Relaxed structures from a DFT study of Si at the coincidence interface of Rh(111) with Ti-terminated TiN(111)

They can include metastable forms and reference structures, such as a clean host or a free molecule. Learned potentials proposed many of the starting structures, and made any amorphous part.

A slab (N39Rh95SiTi52, net moment 11.8 μB), relaxed in r2SCAN with the first 42 atoms held:
187
Lattice="10.7495 0 0 -5.3747 9.3093 0 0 0 33.36" pbc="T T F"
N -0.822 3.368 12.535
N 2.042 4.051 12.544
N -2.903 5.515 12.544
N -0.008 6.21 12.513
N 2.861 6.926 12.535
N -2.062 8.337 12.535
N 0.837 9.066 12.544
N 9.095 0.505 12.559
N 1.25 1.18 12.559
N 4.157 1.887 12.59
N 7.029 2.67 12.59
N 4.915 4.766 12.59
N 5.756 7.637 12.559
Ti 10.742 0.004 13.714
Ti 2.906 0.68 13.732
Ti 5.868 1.401 13.734
Ti 8.7 2.19 13.732
Ti 0.792 2.842 13.739
Ti 3.639 3.526 13.734
Ti 6.594 4.394 13.734
Ti -1.244 5.057 13.727
Ti 1.609 5.716 13.727
Ti 4.495 6.453 13.732
Ti -3.324 7.202 13.739
Ti -0.388 7.858 13.727
Ti 2.509 8.586 13.739
Rh -0.04 1.537 15.825
Rh -0.008 6.21 15.833
Rh 4.056 8.519 15.825
Rh -4.039 8.576 15.825
Rh 8.003 1.464 15.874
Rh 2.625 1.646 15.874
Rh -1.332 3.81 15.857
Rh 1.386 3.95 15.861
Rh -2.662 6.133 15.861
Rh 5.472 6.212 15.874
Rh 2.733 6.264 15.857
Rh 1.253 8.548 15.861
Rh -1.425 8.557 15.857
Rh 5.28 1.582 15.988
Rh 6.731 3.795 15.988
Rh 4.089 3.945 15.988
Ti 10.741 0.004 6.5
Ti 2.885 0.721 6.504
Ti 5.779 1.438 6.508
Ti 8.673 2.152 6.504
Ti 0.819 2.868 6.503
Ti 3.713 3.585 6.508
Ti 6.605 4.3 6.508
Ti -1.249 5.016 6.503
Ti 1.646 5.734 6.503
Ti 4.539 6.449 6.504
Ti -3.318 7.165 6.503
Ti -0.424 7.883 6.503
Ti 2.472 8.599 6.503
N 4.54 0.244 7.633
N 7.434 0.962 7.633
N -0.42 1.676 7.63
N 2.475 2.389 7.633
N 5.366 3.107 7.637
N 8.259 3.824 7.633
N 0.406 4.538 7.629
N 3.3 5.255 7.633
N 6.191 5.97 7.633
N -1.664 6.688 7.629
N 1.233 7.406 7.629
N 4.125 8.121 7.63
N -3.729 8.835 7.63
Ti 9.088 0.484 8.842
Ti 1.235 1.196 8.842
Ti -0.837 3.347 8.843
Ti 2.059 4.058 8.843
Ti -2.905 5.497 8.843
Ti -0.008 6.21 8.838
Ti 2.886 6.924 8.843
Ti 5.778 7.642 8.842
Ti -2.073 8.36 8.843
Ti 0.823 9.077 8.843
Ti 4.13 1.913 8.851
Ti 7.02 2.633 8.851
Ti 4.951 4.776 8.851
N 10.741 0.004 10.096
N 2.889 0.716 10.098
N 5.782 1.44 10.106
N 8.677 2.158 10.098
N 0.825 2.866 10.093
N 3.715 3.581 10.106
N 6.602 4.301 10.106
N -1.249 5.017 10.088
N 1.646 5.733 10.088
N 4.534 6.449 10.098
N -3.321 7.162 10.093
N -0.422 7.882 10.088
N 2.472 8.604 10.093
Ti -0.411 1.68 11.343
Ti 4.117 8.126 11.343
Ti -3.729 8.825 11.343
Ti 4.551 0.238 11.36
Ti 7.446 0.971 11.36
Ti 2.477 2.375 11.359
Ti 5.367 3.107 11.387
Ti 8.26 3.836 11.36
Ti 0.413 4.539 11.351
Ti 3.289 5.249 11.361
Ti 6.177 5.977 11.359
Ti -1.665 6.681 11.351
Ti 1.228 7.411 11.352
Rh 1.327 0.797 18.114
Rh 6.671 0.759 18.149
Rh 9.389 0.765 18.114
Rh 0.008 3.123 18.119
Rh 2.68 3.154 18.148
Rh -1.329 5.419 18.137
Rh 6.749 5.412 18.148
Rh -2.69 7.741 18.119
Rh -0.033 7.752 18.137
Rh 2.658 7.768 18.118
Rh 5.384 7.762 18.115
Rh 3.982 0.775 18.154
Rh 5.367 3.108 18.191
Rh 8.08 3.076 18.156
Rh 1.338 5.462 18.152
Rh 4.038 5.474 18.155
Rh 2.663 0.001 20.32
Rh 5.346 0.006 20.332
Rh 8.052 0.01 20.317
Rh 10.742 0.005 20.309
Rh 1.339 2.331 20.318
Rh 4.016 2.333 20.34
Rh 6.711 2.324 20.346
Rh 9.407 2.319 20.32
Rh 8.062 4.645 20.332
Rh 0.002 4.657 20.328
Rh 2.687 4.676 20.337
Rh 5.377 4.665 20.34
Rh -1.363 6.981 20.323
Rh 1.332 6.998 20.328
Rh 4.028 7.004 20.321
Rh 6.71 6.984 20.318
Rh -0.006 1.557 22.528
Rh 2.678 1.557 22.531
Rh 5.366 1.555 22.536
Rh 8.06 1.555 22.532
Rh -1.332 3.89 22.501
Rh 1.338 3.885 22.532
Rh 4.01 3.895 22.51
Rh 6.714 3.884 22.536
Rh -2.693 6.209 22.525
Rh -0.007 6.212 22.527
Rh 2.68 6.217 22.533
Rh 5.367 6.215 22.531
Rh -4.041 8.538 22.527
Rh -1.352 8.537 22.526
Rh 1.336 8.524 22.5
Rh 4.023 8.542 22.528
Rh 1.334 0.784 24.714
Rh 4.018 0.779 24.707
Rh 6.711 0.791 24.715
Rh 9.401 0.78 24.711
Rh -0.014 3.11 24.709
Rh 2.686 3.111 24.71
Rh 5.375 3.105 24.717
Rh 8.047 3.103 24.714
Rh -1.353 5.427 24.706
Rh 1.335 5.438 24.726
Rh 4.024 5.431 24.709
Rh 6.71 5.441 24.706
Rh -2.694 7.76 24.71
Rh -0.005 7.769 24.706
Rh 2.672 7.772 24.709
Rh 5.362 7.764 24.714
Si 6.71 2.332 26.712
Rh 2.688 0.009 26.866
Rh 5.373 0.027 26.873
Rh 8.05 0.031 26.876
Rh 10.738 0.008 26.869
Rh 1.34 2.332 26.871
Rh 4.05 2.325 26.877
Rh 9.381 2.329 26.875
Rh 5.386 4.646 26.875
Rh 8.041 4.647 26.874
Rh -0.016 4.654 26.865
Rh 2.694 4.655 26.866
Rh -1.351 6.988 26.867
Rh 1.337 7.003 26.865
Rh 4.025 6.99 26.87
Rh 6.71 6.98 26.866

A slab (N39Rh95SiTi52, net moment 9.5 μB), relaxed in r2SCAN with the first 42 atoms held:
187
Lattice="10.7495 0 0 -5.3747 9.3093 0 0 0 33.36" pbc="T T F"
N -0.822 3.368 12.535
N 2.042 4.051 12.544
N -2.903 5.515 12.544
N -0.008 6.21 12.513
N 2.861 6.926 12.535
N -2.062 8.337 12.535
N 0.837 9.066 12.544
N 9.095 0.505 12.559
N 1.25 1.18 12.559
N 4.157 1.887 12.59
N 7.029 2.67 12.59
N 4.915 4.766 12.59
N 5.756 7.637 12.559
Ti 10.742 0.004 13.714
Ti 2.906 0.68 13.732
Ti 5.868 1.401 13.734
Ti 8.7 2.19 13.732
Ti 0.792 2.842 13.739
Ti 3.639 3.526 13.734
Ti 6.594 4.394 13.734
Ti -1.244 5.057 13.727
Ti 1.609 5.716 13.727
Ti 4.495 6.453 13.732
Ti -3.324 7.202 13.739
Ti -0.388 7.858 13.727
Ti 2.509 8.586 13.739
Rh -0.04 1.537 15.825
Rh -0.008 6.21 15.833
Rh 4.056 8.519 15.825
Rh -4.039 8.576 15.825
Rh 8.003 1.464 15.874
Rh 2.625 1.646 15.874
Rh -1.332 3.81 15.857
Rh 1.386 3.95 15.861
Rh -2.662 6.133 15.861
Rh 5.472 6.212 15.874
Rh 2.733 6.264 15.857
Rh 1.253 8.548 15.861
Rh -1.425 8.557 15.857
Rh 5.28 1.582 15.988
Rh 6.731 3.795 15.988
Rh 4.089 3.945 15.988
Ti 10.741 0.005 6.5
Ti 2.886 0.721 6.504
Ti 5.779 1.437 6.508
Ti 8.673 2.152 6.504
Ti 0.819 2.868 6.503
Ti 3.713 3.585 6.508
Ti 6.606 4.3 6.508
Ti -1.249 5.016 6.503
Ti 1.646 5.734 6.503
Ti 4.54 6.449 6.504
Ti -3.317 7.165 6.503
Ti -0.423 7.883 6.503
Ti 2.472 8.599 6.503
N 4.54 0.244 7.633
N 7.434 0.962 7.633
N -0.42 1.676 7.63
N 2.475 2.39 7.633
N 5.367 3.107 7.636
N 8.26 3.824 7.633
N 0.407 4.538 7.63
N 3.3 5.255 7.633
N 6.191 5.971 7.633
N -1.664 6.688 7.629
N 1.233 7.406 7.63
N 4.125 8.121 7.63
N -3.729 8.835 7.63
Ti 9.088 0.484 8.842
Ti 1.235 1.196 8.842
Ti -0.837 3.348 8.843
Ti 2.059 4.058 8.843
Ti -2.905 5.497 8.843
Ti -0.008 6.211 8.838
Ti 2.886 6.925 8.843
Ti 5.778 7.642 8.841
Ti -2.073 8.36 8.843
Ti 0.823 9.077 8.843
Ti 4.13 1.914 8.851
Ti 7.02 2.633 8.851
Ti 4.951 4.776 8.851
N 10.741 0.004 10.096
N 2.889 0.716 10.098
N 5.782 1.44 10.106
N 8.677 2.158 10.098
N 0.825 2.866 10.093
N 3.715 3.581 10.106
N 6.603 4.301 10.106
N -1.249 5.017 10.088
N 1.646 5.733 10.089
N 4.534 6.449 10.098
N -3.321 7.162 10.093
N -0.421 7.882 10.089
N 2.472 8.604 10.093
Ti -0.411 1.68 11.343
Ti 4.117 8.126 11.343
Ti -3.729 8.825 11.343
Ti 4.551 0.238 11.36
Ti 7.446 0.971 11.36
Ti 2.477 2.375 11.359
Ti 5.367 3.107 11.387
Ti 8.26 3.836 11.36
Ti 0.413 4.539 11.351
Ti 3.289 5.249 11.361
Ti 6.177 5.977 11.36
Ti -1.665 6.681 11.352
Ti 1.229 7.411 11.352
Rh 1.328 0.797 18.111
Rh 9.391 0.766 18.112
Rh 0.009 3.123 18.117
Rh 2.68 3.155 18.146
Rh -1.328 5.419 18.136
Rh 6.752 5.412 18.145
Rh 1.34 5.463 18.135
Rh -2.689 7.74 18.116
Rh -0.032 7.75 18.136
Rh 2.66 7.768 18.116
Rh 5.386 7.762 18.12
Rh 3.979 0.771 18.158
Rh 6.678 0.757 18.153
Rh 5.368 3.116 18.194
Rh 8.082 3.076 18.153
Rh 4.039 5.474 18.152
Rh 2.666 0 20.316
Rh 5.349 0.004 20.33
Rh 8.052 0.007 20.313
Rh 10.742 0.001 20.312
Rh -1.339 2.319 20.318
Rh 1.341 2.332 20.316
Rh 4.016 2.335 20.338
Rh 6.712 2.322 20.339
Rh 8.065 4.644 20.33
Rh 0.004 4.656 20.32
Rh 2.69 4.677 20.329
Rh 5.376 4.664 20.338
Rh -1.36 6.98 20.321
Rh 1.336 6.997 20.321
Rh 4.032 7.005 20.324
Rh 6.707 6.985 20.321
Rh -0.002 1.552 22.518
Rh 2.68 1.551 22.526
Rh 5.369 1.553 22.531
Rh 8.063 1.552 22.525
Rh -1.346 3.88 22.523
Rh 1.342 3.882 22.522
Rh 4.028 3.886 22.529
Rh 6.715 3.883 22.529
Rh -2.693 6.211 22.517
Rh -0.004 6.213 22.519
Rh 2.685 6.216 22.517
Rh -4.052 8.529 22.548
Rh -1.353 8.537 22.522
Rh 1.34 8.539 22.519
Rh 5.371 6.233 22.553
Rh 4.042 8.533 22.551
Rh 1.326 0.761 24.699
Rh 4.022 0.778 24.698
Rh 6.715 0.778 24.697
Rh 9.411 0.763 24.7
Rh -0.005 3.103 24.703
Rh 2.68 3.107 24.698
Rh 5.369 3.108 24.699
Rh 8.058 3.107 24.698
Rh -1.353 5.435 24.701
Rh 1.34 5.438 24.7
Rh 4.033 5.453 24.695
Rh 6.702 5.453 24.698
Rh -2.717 7.761 24.696
Rh -0.008 7.761 24.696
Rh 2.701 7.764 24.695
Si 5.368 7.763 24.759
Rh 5.372 0 26.845
Rh 1.343 2.327 26.849
Rh 4.026 2.331 26.848
Rh 6.718 2.332 26.847
Rh -0.001 4.659 26.846
Rh 2.688 4.66 26.847
Rh 8.057 4.657 26.848
Rh -1.347 6.988 26.846
Rh 1.343 6.99 26.846
Rh 4.054 7.001 26.806
Rh 6.69 6.999 26.81
Rh 5.372 9.284 26.81
Rh 2.687 0.005 26.854
Rh 8.057 0.007 26.855
Rh 9.402 2.33 26.851
Rh 5.371 4.655 26.854

A slab (N39Rh96SiTi52, net moment 8.9 μB), relaxed in r2SCAN with the first 42 atoms held:
188
Lattice="10.7495 0 0 -5.3747 9.3093 0 0 0 33.36" pbc="T T F"
N -0.822 3.368 12.535
N 2.042 4.051 12.544
N -2.903 5.515 12.544
N -0.008 6.21 12.513
N 2.861 6.926 12.535
N -2.062 8.337 12.535
N 0.837 9.066 12.544
N 9.095 0.505 12.559
N 1.25 1.18 12.559
N 4.157 1.887 12.59
N 7.029 2.67 12.59
N 4.915 4.766 12.59
N 5.756 7.637 12.559
Ti 10.742 0.004 13.714
Ti 2.906 0.68 13.732
Ti 5.868 1.401 13.734
Ti 8.7 2.19 13.732
Ti 0.792 2.842 13.739
Ti 3.639 3.526 13.734
Ti 6.594 4.394 13.734
Ti -1.244 5.057 13.727
Ti 1.609 5.716 13.727
Ti 4.495 6.453 13.732
Ti -3.324 7.202 13.739
Ti -0.388 7.858 13.727
Ti 2.509 8.586 13.739
Rh -0.04 1.537 15.825
Rh -0.008 6.21 15.833
Rh 4.056 8.519 15.825
Rh -4.039 8.576 15.825
Rh 8.003 1.464 15.874
Rh 2.625 1.646 15.874
Rh -1.332 3.81 15.857
Rh 1.386 3.95 15.861
Rh -2.662 6.133 15.861
Rh 5.472 6.212 15.874
Rh 2.733 6.264 15.857
Rh 1.253 8.548 15.861
Rh -1.425 8.557 15.857
Rh 5.28 1.582 15.988
Rh 6.731 3.795 15.988
Rh 4.089 3.945 15.988
Si -0.009 6.211 4.626
Ti 10.741 0.004 6.492
Ti 2.884 0.721 6.505
Ti 5.775 1.429 6.511
Ti 8.675 2.15 6.505
Ti 0.812 2.887 6.491
Ti 3.709 3.592 6.511
Ti 6.615 4.3 6.511
Ti -1.235 5.029 6.488
Ti 1.629 5.738 6.487
Ti 4.541 6.451 6.505
Ti -3.297 7.162 6.491
Ti -0.418 7.865 6.487
Ti 2.458 8.583 6.491
N 4.532 0.259 7.634
N 7.436 0.956 7.628
N -0.416 1.676 7.623
N 2.469 2.391 7.627
N 5.367 3.107 7.635
N 8.25 3.809 7.634
N 0.406 4.538 7.639
N 3.317 5.254 7.634
N 6.195 5.975 7.628
N -1.663 6.688 7.64
N 1.233 7.405 7.639
N 4.123 8.124 7.623
N -3.731 8.831 7.623
Ti 9.086 0.481 8.837
Ti 1.233 1.2 8.837
Ti -0.845 3.344 8.846
Ti 2.067 4.061 8.847
Ti -2.906 5.489 8.847
Ti -0.008 6.211 8.841
Ti 2.893 6.919 8.845
Ti 5.782 7.642 8.837
Ti -2.072 8.369 8.846
Ti 0.816 9.082 8.847
Ti 4.127 1.915 8.851
Ti 7.019 2.63 8.851
Ti 4.954 4.777 8.851
N 10.741 0.004 10.092
N 2.888 0.717 10.098
N 5.781 1.44 10.107
N 8.676 2.156 10.098
N 0.824 2.868 10.089
N 3.715 3.583 10.107
N 6.604 4.3 10.107
N -1.251 5.014 10.091
N 1.649 5.732 10.091
N 4.536 6.45 10.098
N -3.319 7.162 10.089
N -0.423 7.885 10.091
N 2.471 8.602 10.089
Ti -0.411 1.68 11.341
Ti 0.412 4.539 11.349
Ti -1.665 6.682 11.349
Ti 1.229 7.41 11.349
Ti 4.117 8.127 11.341
Ti -3.73 8.824 11.341
Ti 4.551 0.237 11.362
Ti 7.447 0.97 11.358
Ti 2.475 2.374 11.358
Ti 5.367 3.107 11.385
Ti 8.261 3.836 11.362
Ti 3.288 5.249 11.362
Ti 6.178 5.978 11.358
Rh 1.329 0.796 18.114
Rh 6.672 0.759 18.148
Rh 9.39 0.765 18.114
Rh 0.009 3.123 18.119
Rh 2.682 3.153 18.148
Rh -1.328 5.418 18.137
Rh 6.751 5.411 18.149
Rh 1.34 5.462 18.137
Rh -2.689 7.741 18.119
Rh -0.032 7.752 18.137
Rh 2.66 7.769 18.119
Rh 5.386 7.762 18.114
Rh 3.984 0.775 18.155
Rh 5.368 3.108 18.191
Rh 8.081 3.075 18.154
Rh 4.04 5.473 18.155
Rh 2.666 0 20.321
Rh 5.35 0.003 20.332
Rh 8.053 0.007 20.318
Rh 10.743 0.005 20.309
Rh -1.338 2.321 20.32
Rh 1.341 2.333 20.318
Rh 4.016 2.335 20.34
Rh 6.713 2.322 20.34
Rh 8.067 4.644 20.332
Rh 0.005 4.656 20.323
Rh 2.689 4.676 20.331
Rh 5.376 4.664 20.34
Rh -1.357 6.979 20.323
Rh 1.335 6.997 20.323
Rh 4.029 7.002 20.32
Rh 6.712 6.983 20.319
Rh -0.002 1.554 22.526
Rh 2.679 1.553 22.529
Rh 5.369 1.554 22.532
Rh 8.063 1.553 22.529
Rh -1.343 3.881 22.524
Rh 1.341 3.884 22.523
Rh 4.026 3.886 22.532
Rh 6.717 3.883 22.532
Rh -2.691 6.21 22.523
Rh -0.004 6.211 22.52
Rh 2.683 6.215 22.524
Rh 5.371 6.216 22.529
Rh -4.038 8.537 22.526
Rh -1.352 8.536 22.524
Rh 1.339 8.538 22.523
Rh 4.028 8.541 22.526
Rh 1.337 0.779 24.71
Rh 4.023 0.779 24.706
Rh 6.712 0.78 24.705
Rh 9.401 0.78 24.71
Rh -0.004 3.107 24.705
Rh 2.681 3.108 24.705
Rh 5.369 3.108 24.707
Rh 8.058 3.106 24.706
Rh -1.349 5.433 24.703
Rh 1.338 5.436 24.703
Rh 4.025 5.437 24.706
Rh 6.713 5.436 24.706
Rh -2.695 7.761 24.706
Rh -0.008 7.762 24.703
Rh 2.681 7.764 24.706
Rh 5.368 7.763 24.71
Rh -0.002 0.005 26.864
Rh 2.686 0.002 26.862
Rh 5.372 0.004 26.859
Rh 8.059 0.006 26.862
Rh -1.344 2.333 26.861
Rh 1.344 2.331 26.862
Rh 4.03 2.33 26.861
Rh 6.717 2.332 26.861
Rh -2.689 4.659 26.859
Rh 0 4.659 26.858
Rh 2.686 4.66 26.859
Rh 5.372 4.659 26.861
Rh -1.346 6.985 26.858
Rh 1.341 6.987 26.858
Rh 4.028 6.987 26.862
Rh 6.715 6.985 26.862

A slab (N39Rh96SiTi52, net moment 9.2 μB), relaxed in r2SCAN with the first 42 atoms held:
188
Lattice="10.7495 0 0 -5.3747 9.3093 0 0 0 33.36" pbc="T T F"
N -0.822 3.368 12.535
N 2.042 4.051 12.544
N -2.903 5.515 12.544
N -0.008 6.21 12.513
N 2.861 6.926 12.535
N -2.062 8.337 12.535
N 0.837 9.066 12.544
N 9.095 0.505 12.559
N 1.25 1.18 12.559
N 4.157 1.887 12.59
N 7.029 2.67 12.59
N 4.915 4.766 12.59
N 5.756 7.637 12.559
Ti 10.742 0.004 13.714
Ti 2.906 0.68 13.732
Ti 5.868 1.401 13.734
Ti 8.7 2.19 13.732
Ti 0.792 2.842 13.739
Ti 3.639 3.526 13.734
Ti 6.594 4.394 13.734
Ti -1.244 5.057 13.727
Ti 1.609 5.716 13.727
Ti 4.495 6.453 13.732
Ti -3.324 7.202 13.739
Ti -0.388 7.858 13.727
Ti 2.509 8.586 13.739
Rh -0.04 1.537 15.825
Rh -0.008 6.21 15.833
Rh 4.056 8.519 15.825
Rh -4.039 8.576 15.825
Rh 8.003 1.464 15.874
Rh 2.625 1.646 15.874
Rh -1.332 3.81 15.857
Rh 1.386 3.95 15.861
Rh -2.662 6.133 15.861
Rh 5.472 6.212 15.874
Rh 2.733 6.264 15.857
Rh 1.253 8.548 15.861
Rh -1.425 8.557 15.857
Rh 5.28 1.582 15.988
Rh 6.731 3.795 15.988
Rh 4.089 3.945 15.988
Si 5.371 3.112 4.605
Ti 10.741 0.004 6.487
Ti 2.896 0.731 6.494
Ti 5.772 1.468 6.519
Ti 8.661 2.155 6.493
Ti 0.819 2.872 6.497
Ti 3.744 3.575 6.519
Ti 6.583 4.279 6.522
Ti -1.251 5.021 6.502
Ti 1.643 5.729 6.502
Ti 4.544 6.437 6.493
Ti -3.314 7.164 6.497
Ti -0.417 7.881 6.502
Ti 2.469 8.597 6.497
N 4.533 0.238 7.631
N 7.443 0.961 7.629
N -0.422 1.677 7.615
N 2.47 2.382 7.629
N 8.268 3.82 7.631
N 0.404 4.539 7.628
N 3.3 5.264 7.63
N 6.187 5.979 7.629
N -1.662 6.689 7.628
N 1.234 7.403 7.628
N 4.125 8.118 7.615
N -3.726 8.836 7.616
N 5.367 3.107 7.722
Ti 9.091 0.484 8.833
Ti 1.233 1.194 8.833
Ti -0.834 3.345 8.838
Ti 2.064 4.056 8.836
Ti -2.909 5.494 8.837
Ti -0.008 6.21 8.836
Ti 2.887 6.928 8.838
Ti 5.777 7.644 8.833
Ti -2.075 8.359 8.838
Ti 0.822 9.082 8.836
Ti 4.121 1.903 8.865
Ti 7.033 2.63 8.865
Ti 4.947 4.789 8.865
N 10.742 0.004 10.095
N 2.885 0.713 10.1
N 5.783 1.438 10.111
N 8.681 2.156 10.1
N 0.825 2.864 10.091
N 3.713 3.582 10.111
N 6.604 4.303 10.111
N -1.248 5.016 10.087
N 1.647 5.734 10.087
N 4.534 6.454 10.1
N -3.322 7.162 10.091
N -0.422 7.882 10.087
N 2.473 8.605 10.092
Ti -0.412 1.679 11.339
Ti 0.414 4.539 11.349
Ti -1.666 6.681 11.349
Ti 1.228 7.411 11.349
Ti 4.118 8.126 11.339
Ti -3.729 8.826 11.339
Ti 4.552 0.235 11.362
Ti 7.446 0.968 11.36
Ti 2.475 2.376 11.36
Ti 5.367 3.107 11.387
Ti 8.262 3.838 11.362
Ti 3.287 5.249 11.362
Ti 6.18 5.978 11.36
Rh 1.329 0.796 18.114
Rh 6.672 0.759 18.148
Rh 9.39 0.765 18.114
Rh 0.009 3.123 18.119
Rh 2.682 3.154 18.148
Rh -1.328 5.418 18.137
Rh 6.751 5.411 18.149
Rh 1.34 5.463 18.137
Rh -2.689 7.741 18.119
Rh -0.032 7.752 18.137
Rh 2.659 7.769 18.119
Rh 5.386 7.762 18.114
Rh 3.984 0.775 18.155
Rh 5.368 3.108 18.191
Rh 8.081 3.075 18.154
Rh 4.04 5.473 18.155
Rh 2.666 0 20.32
Rh 5.35 0.003 20.332
Rh 8.053 0.007 20.318
Rh 10.743 0.005 20.309
Rh -1.338 2.321 20.32
Rh 1.341 2.333 20.318
Rh 4.016 2.336 20.34
Rh 6.713 2.323 20.34
Rh 8.067 4.644 20.332
Rh 0.004 4.656 20.323
Rh 2.689 4.676 20.331
Rh 5.376 4.664 20.34
Rh -1.357 6.979 20.323
Rh 1.335 6.997 20.323
Rh 4.029 7.002 20.32
Rh 6.712 6.983 20.318
Rh -0.002 1.554 22.526
Rh 2.679 1.553 22.529
Rh 5.369 1.554 22.532
Rh 8.063 1.553 22.529
Rh -1.343 3.881 22.524
Rh 1.34 3.884 22.523
Rh 4.026 3.886 22.532
Rh 6.717 3.883 22.532
Rh -2.691 6.21 22.524
Rh -0.004 6.211 22.52
Rh 2.683 6.216 22.524
Rh 5.371 6.216 22.529
Rh -4.038 8.537 22.526
Rh -1.352 8.536 22.524
Rh 1.339 8.538 22.523
Rh 4.028 8.541 22.526
Rh 1.336 0.779 24.71
Rh 4.023 0.779 24.706
Rh 6.712 0.78 24.705
Rh 9.401 0.78 24.709
Rh -0.004 3.107 24.705
Rh 2.68 3.108 24.705
Rh 5.369 3.108 24.707
Rh 8.058 3.107 24.706
Rh -1.349 5.434 24.703
Rh 1.338 5.437 24.703
Rh 4.025 5.437 24.706
Rh 6.712 5.436 24.705
Rh -2.695 7.761 24.706
Rh -0.008 7.762 24.703
Rh 2.68 7.764 24.706
Rh 5.368 7.764 24.71
Rh -0.002 0.005 26.864
Rh 2.686 0.003 26.862
Rh 5.372 0.004 26.859
Rh 8.059 0.006 26.862
Rh -1.344 2.333 26.861
Rh 1.344 2.332 26.862
Rh 4.03 2.331 26.861
Rh 6.717 2.332 26.861
Rh -2.689 4.659 26.859
Rh -0.001 4.66 26.858
Rh 2.685 4.66 26.859
Rh 5.372 4.659 26.861
Rh -1.346 6.985 26.858
Rh 1.341 6.987 26.858
Rh 4.028 6.987 26.862
Rh 6.715 6.985 26.862
